Relaxed structures from a DFT study of RuO4 adsorbed on bare α-MoO3(010)

They can include metastable forms and reference structures, such as a clean host or a free molecule. Learned potentials proposed many of the starting structures, and made any amorphous part.

A slab (Mo18O58Ru), relaxed in r2SCAN+rVV10 with the first 27 atoms held:
77
Lattice="11.0355 0 0 0 11.7096 0 0 0 23" pbc="T T F"
O 2.753 3.767 5
O 6.432 3.767 5
O 10.111 3.767 5
O 2.753 7.671 5
O 6.432 7.671 5
O 10.111 7.671 5
O 2.753 11.574 5
O 6.432 11.574 5
O 10.111 11.574 5
Mo 2.754 3.602 6.657
Mo 6.432 3.602 6.657
Mo 10.111 3.602 6.657
Mo 2.754 7.505 6.657
Mo 6.432 7.505 6.657
Mo 10.111 7.505 6.657
Mo 2.754 11.409 6.657
Mo 6.432 11.409 6.657
Mo 10.111 11.409 6.657
O 2.754 1.868 6.876
O 6.432 1.868 6.876
O 10.111 1.868 6.876
O 2.754 5.771 6.876
O 6.432 5.771 6.876
O 10.111 5.771 6.876
O 2.754 9.674 6.876
O 6.432 9.674 6.876
O 10.111 9.674 6.876
O 0.917 0 7.202
O 4.59 -0.001 7.199
O 0.917 3.896 7.199
O 4.59 3.896 7.196
O 8.272 3.9 7.19
O 0.914 7.804 7.19
O 4.593 7.804 7.19
O 8.271 7.803 7.192
O 8.272 11.707 7.186
O 6.435 3.9 9.021
O 10.11 3.899 9.021
O 2.754 7.799 9.023
O 6.433 7.799 9.028
O 10.11 7.799 9.027
O 6.435 11.702 9.014
O 10.108 11.701 9.015
O 2.753 0.002 9.052
O 2.753 3.891 9.068
O 8.272 2.026 9.336
O 0.918 5.932 9.315
O 4.589 5.93 9.318
O 8.272 5.931 9.343
O 0.915 9.829 9.328
O 4.592 9.83 9.332
O 8.271 9.833 9.338
O 0.898 2.024 9.379
O 4.609 2.027 9.375
Mo 0.906 0.287 9.567
Mo 4.6 0.289 9.571
Mo 8.27 0.291 9.559
Mo 0.909 4.203 9.572
Mo 4.6 4.2 9.577
Mo 8.272 4.195 9.562
Mo 0.915 8.096 9.557
Mo 4.593 8.096 9.559
Mo 8.271 8.098 9.565
O 0.858 0.076 11.223
O 4.661 0.084 11.224
O 8.27 0.128 11.216
O 8.272 4.027 11.22
O 0.852 4.091 11.234
O 4.662 4.089 11.238
O 0.917 7.932 11.216
O 4.589 7.93 11.217
O 8.272 7.938 11.223
O 2.773 2.11 11.736
Ru 2.422 1.814 13.363
O 2.8 0.221 13.739
O 0.792 2.097 13.652
O 3.343 2.845 14.317

A slab (Mo18O58Ru), relaxed in r2SCAN+rVV10 with the first 27 atoms held:
77
Lattice="11.0355 0 0 0 11.7096 0 0 0 23" pbc="T T F"
O 2.753 3.767 5
O 6.432 3.767 5
O 10.111 3.767 5
O 2.753 7.671 5
O 6.432 7.671 5
O 10.111 7.671 5
O 2.753 11.574 5
O 6.432 11.574 5
O 10.111 11.574 5
Mo 2.754 3.602 6.657
Mo 6.432 3.602 6.657
Mo 10.111 3.602 6.657
Mo 2.754 7.505 6.657
Mo 6.432 7.505 6.657
Mo 10.111 7.505 6.657
Mo 2.754 11.409 6.657
Mo 6.432 11.409 6.657
Mo 10.111 11.409 6.657
O 2.754 1.868 6.876
O 6.432 1.868 6.876
O 10.111 1.868 6.876
O 2.754 5.771 6.876
O 6.432 5.771 6.876
O 10.111 5.771 6.876
O 2.754 9.674 6.876
O 6.432 9.674 6.876
O 10.111 9.674 6.876
O 0.918 -0.001 7.199
O 4.591 0 7.202
O 0.917 3.896 7.197
O 4.59 3.896 7.199
O 8.271 3.9 7.19
O 0.914 7.804 7.191
O 4.593 7.804 7.19
O 8.271 7.803 7.192
O 8.271 11.707 7.186
O 6.434 3.899 9.021
O 10.108 3.9 9.022
O 2.754 7.799 9.023
O 6.433 7.799 9.027
O 10.11 7.799 9.028
O 6.435 11.701 9.015
O 10.108 11.702 9.013
O 2.755 0.002 9.053
O 2.755 3.891 9.068
O 8.271 2.026 9.336
O 0.918 5.93 9.318
O 4.59 5.932 9.315
O 8.271 5.931 9.343
O 0.916 9.829 9.331
O 4.592 9.829 9.328
O 8.272 9.832 9.337
O 0.898 2.027 9.375
O 4.61 2.024 9.379
Mo 0.907 0.289 9.571
Mo 4.601 0.286 9.567
Mo 8.273 0.291 9.558
Mo 0.907 4.2 9.577
Mo 4.599 4.203 9.572
Mo 8.271 4.195 9.563
Mo 0.915 8.096 9.559
Mo 4.593 8.096 9.558
Mo 8.272 8.098 9.565
O 0.844 0.084 11.224
O 4.652 0.075 11.223
O 8.273 0.127 11.216
O 8.271 4.027 11.22
O 0.846 4.088 11.238
O 4.657 4.092 11.235
O 0.918 7.93 11.217
O 4.59 7.932 11.216
O 8.271 7.938 11.223
O 2.736 2.108 11.73
Ru 3.091 1.825 13.358
O 4.72 2.119 13.643
O 2.722 0.233 13.746
O 2.166 2.858 14.307

A slab (Mo18O58Ru), relaxed in r2SCAN+rVV10 with the first 27 atoms held:
77
Lattice="11.0355 0 0 0 11.7096 0 0 0 23" pbc="T T F"
O 2.753 3.767 5
O 6.432 3.767 5
O 10.111 3.767 5
O 2.753 7.671 5
O 6.432 7.671 5
O 10.111 7.671 5
O 2.753 11.574 5
O 6.432 11.574 5
O 10.111 11.574 5
Mo 2.754 3.602 6.657
Mo 6.432 3.602 6.657
Mo 10.111 3.602 6.657
Mo 2.754 7.505 6.657
Mo 6.432 7.505 6.657
Mo 10.111 7.505 6.657
Mo 2.754 11.409 6.657
Mo 6.432 11.409 6.657
Mo 10.111 11.409 6.657
O 2.754 1.868 6.876
O 6.432 1.868 6.876
O 10.111 1.868 6.876
O 2.754 5.771 6.876
O 6.432 5.771 6.876
O 10.111 5.771 6.876
O 2.754 9.674 6.876
O 6.432 9.674 6.876
O 10.111 9.674 6.876
O 4.593 -0.001 7.19
O 0.917 3.902 7.199
O 4.591 3.903 7.202
O 8.271 3.9 7.186
O 0.917 7.799 7.197
O 4.59 7.799 7.199
O 8.271 7.803 7.19
O 0.914 11.708 7.19
O 8.271 11.707 7.192
O 6.435 3.895 9.014
O 10.108 3.896 9.013
O 6.434 7.803 9.021
O 10.108 7.803 9.022
O 2.754 11.703 9.023
O 6.433 11.703 9.027
O 10.11 11.703 9.028
O 2.755 3.905 9.053
O 2.755 7.795 9.068
O 0.916 2.023 9.331
O 4.592 2.023 9.328
O 8.271 2.026 9.338
O 8.271 5.93 9.336
O 0.918 9.834 9.318
O 4.59 9.836 9.314
O 8.271 9.834 9.343
O 0.898 5.93 9.375
O 4.61 5.927 9.38
Mo 0.915 0.29 9.559
Mo 4.593 0.29 9.558
Mo 8.272 0.291 9.565
Mo 0.907 4.192 9.571
Mo 4.601 4.19 9.567
Mo 8.273 4.194 9.558
Mo 0.908 8.104 9.577
Mo 4.599 8.107 9.572
Mo 8.271 8.098 9.563
O 0.918 0.124 11.217
O 4.59 0.126 11.216
O 8.271 0.132 11.223
O 0.844 3.987 11.224
O 4.652 3.978 11.223
O 8.273 4.03 11.216
O 8.271 7.931 11.22
O 0.847 7.992 11.237
O 4.657 7.996 11.234
O 2.736 6.01 11.73
Ru 3.098 5.721 13.356
O 4.729 6.014 13.635
O 2.731 4.127 13.739
O 2.178 6.75 14.313

A slab (Mo18O58Ru), relaxed in r2SCAN+rVV10 with the first 27 atoms held:
77
Lattice="11.0355 0 0 0 11.7096 0 0 0 23" pbc="T T F"
O 2.753 3.767 5
O 6.432 3.767 5
O 10.111 3.767 5
O 2.753 7.671 5
O 6.432 7.671 5
O 10.111 7.671 5
O 2.753 11.574 5
O 6.432 11.574 5
O 10.111 11.574 5
Mo 2.754 3.602 6.657
Mo 6.432 3.602 6.657
Mo 10.111 3.602 6.657
Mo 2.754 7.505 6.657
Mo 6.432 7.505 6.657
Mo 10.111 7.505 6.657
Mo 2.754 11.409 6.657
Mo 6.432 11.409 6.657
Mo 10.111 11.409 6.657
O 2.754 1.868 6.876
O 6.432 1.868 6.876
O 10.111 1.868 6.876
O 2.754 5.771 6.876
O 6.432 5.771 6.876
O 10.111 5.771 6.876
O 2.754 9.674 6.876
O 6.432 9.674 6.876
O 10.111 9.674 6.876
O 0.915 0.007 7.206
O 0.915 3.888 7.2
O 4.592 3.897 7.195
O 8.273 3.898 7.195
O 0.915 7.806 7.181
O 4.594 7.803 7.192
O 8.27 7.803 7.192
O 4.592 11.707 7.193
O 8.272 11.707 7.191
O 2.753 -0.001 9.026
O 10.111 -0.001 9.022
O 2.748 3.894 9.047
O 6.432 3.895 9.035
O 10.117 3.894 9.042
O 2.759 7.796 9.019
O 6.432 7.799 9.03
O 10.105 7.797 9.019
O 6.432 11.707 9.031
O 8.273 2.027 9.35
O 0.914 5.943 9.257
O 4.592 5.925 9.34
O 8.273 5.925 9.342
O 0.914 9.819 9.286
O 4.592 9.832 9.34
O 8.273 9.834 9.34
O 4.593 2.027 9.359
O 0.913 2.023 9.473
Mo 0.914 8.093 9.541
Mo 0.914 0.275 9.564
Mo 4.593 0.29 9.573
Mo 8.272 0.291 9.569
Mo 0.915 4.224 9.566
Mo 4.595 4.191 9.579
Mo 8.271 4.192 9.575
Mo 4.593 8.097 9.563
Mo 8.272 8.098 9.563
O 4.599 0.113 11.228
O 8.273 0.122 11.225
O 4.61 4.047 11.237
O 8.263 4.039 11.233
O 0.911 4.199 11.234
O 0.914 7.937 11.201
O 4.588 7.932 11.221
O 8.276 7.934 11.221
O 0.91 11.673 11.205
O 2.375 2.078 12.334
O 10.635 2.078 12.505
Ru 1.046 2.046 13.374
O 1.104 0.652 14.309
O 1.109 3.38 14.393
